Relaxed structures: Ag(001) on LaScO3(100) (orthorhombic perovskite structure)

The metal film is strained to fit the substrate, and the learned potential PET-MAD placed it. DFT then relaxed the substrate's upper half and the film's two nearest planes, with the rest of the film rigid.

The strained film alone (24 Ag atoms), relaxed in r2SCAN+rVV10:
24
Lattice="0 5.6646 0 -8.0714 0 0 0 0 30.3663" pbc="T T F"
Ag -3.287 1.573 18.096
Ag -0.403 1.579 18.096
Ag -3.28 4.407 18.095
Ag -0.413 4.414 18.096
Ag -5.881 0.186 18.482
Ag -5.884 3.024 18.486
Ag -1.847 0.17 20.18
Ag -1.848 3.002 20.179
Ag -7.306 1.623 20.581
Ag -4.461 1.626 20.579
Ag -7.309 4.454 20.579
Ag -4.459 4.458 20.578
Ag -5.885 0.218 22.703
Ag -3.194 0.218 22.703
Ag -0.504 0.218 22.703
Ag -5.885 3.05 22.703
Ag -3.194 3.05 22.703
Ag -0.504 3.05 22.703
Ag -7.23 1.634 24.741
Ag -4.54 1.634 24.741
Ag -1.849 1.634 24.741
Ag -7.23 4.466 24.741
Ag -4.54 4.466 24.741
Ag -1.849 4.466 24.741

The substrate's slab alone (8 La, 24 O and 8 Sc atoms), relaxed in r2SCAN+rVV10:
40
Lattice="0 5.6646 0 -8.0714 0 0 0 0 30.3663" pbc="T T F"
O -7.952 0.891 5.5
O -4.155 0.891 5.501
O -6.054 3.338 6.114
La -2.018 0.109 6.211
Sc -7.97 2.668 6.434
Sc -4.138 2.668 6.433
O -2.018 2.457 6.499
La -6.055 5.635 6.536
O -3.653 4.466 7.526
O -0.382 4.466 7.526
O -7.659 1.718 8.153
O -4.447 1.719 8.154
La -2.019 2.933 8.971
O -6.054 5.099 9.076
Sc -8.049 5.636 9.234
Sc -4.059 5.636 9.233
O -2.018 0.529 9.326
La -6.054 2.774 9.602
O -3.618 3.99 10.446
O -0.418 3.99 10.446
O -7.654 1.158 10.974
O -4.453 1.158 10.974
La -2.019 5.606 11.819
O -6.054 3.361 12.096
Sc -4.013 2.803 12.186
Sc -0.024 2.803 12.186
O -2.019 2.267 12.344
La -6.053 0.102 12.449
O -0.414 4.549 13.267
O -3.626 4.551 13.266
O -7.69 1.632 13.892
O -4.419 1.633 13.892
La -2.018 2.802 14.883
O -6.054 5.29 14.921
Sc -3.935 5.5 14.986
Sc -0.102 5.5 14.986
La -6.054 2.941 15.206
O -2.018 0.505 15.306
O -3.917 3.723 15.918
O -0.119 3.723 15.918

The strained film alone (24 Ag atoms), relaxed in r2SCAN+rVV10:
24
Lattice="0 5.6646 0 -8.0714 0 0 0 0 30.3663" pbc="T T F"
Ag -6.598 2.465 17.63
Ag -3.908 2.465 17.63
Ag -1.217 2.465 17.63
Ag -6.598 5.298 17.63
Ag -3.908 5.298 17.63
Ag -1.217 5.298 17.63
Ag -7.943 1.049 19.76
Ag -5.252 1.049 19.76
Ag -2.562 1.049 19.76
Ag -7.943 3.882 19.76
Ag -5.252 3.882 19.76
Ag -2.562 3.882 19.76
Ag -6.595 2.467 21.92
Ag -3.905 2.467 21.92
Ag -1.214 2.467 21.92
Ag -6.595 5.299 21.92
Ag -3.905 5.299 21.92
Ag -1.214 5.299 21.92
Ag -7.941 1.051 23.958
Ag -5.25 1.051 23.958
Ag -2.56 1.051 23.958
Ag -7.941 3.883 23.958
Ag -5.25 3.883 23.958
Ag -2.56 3.883 23.958
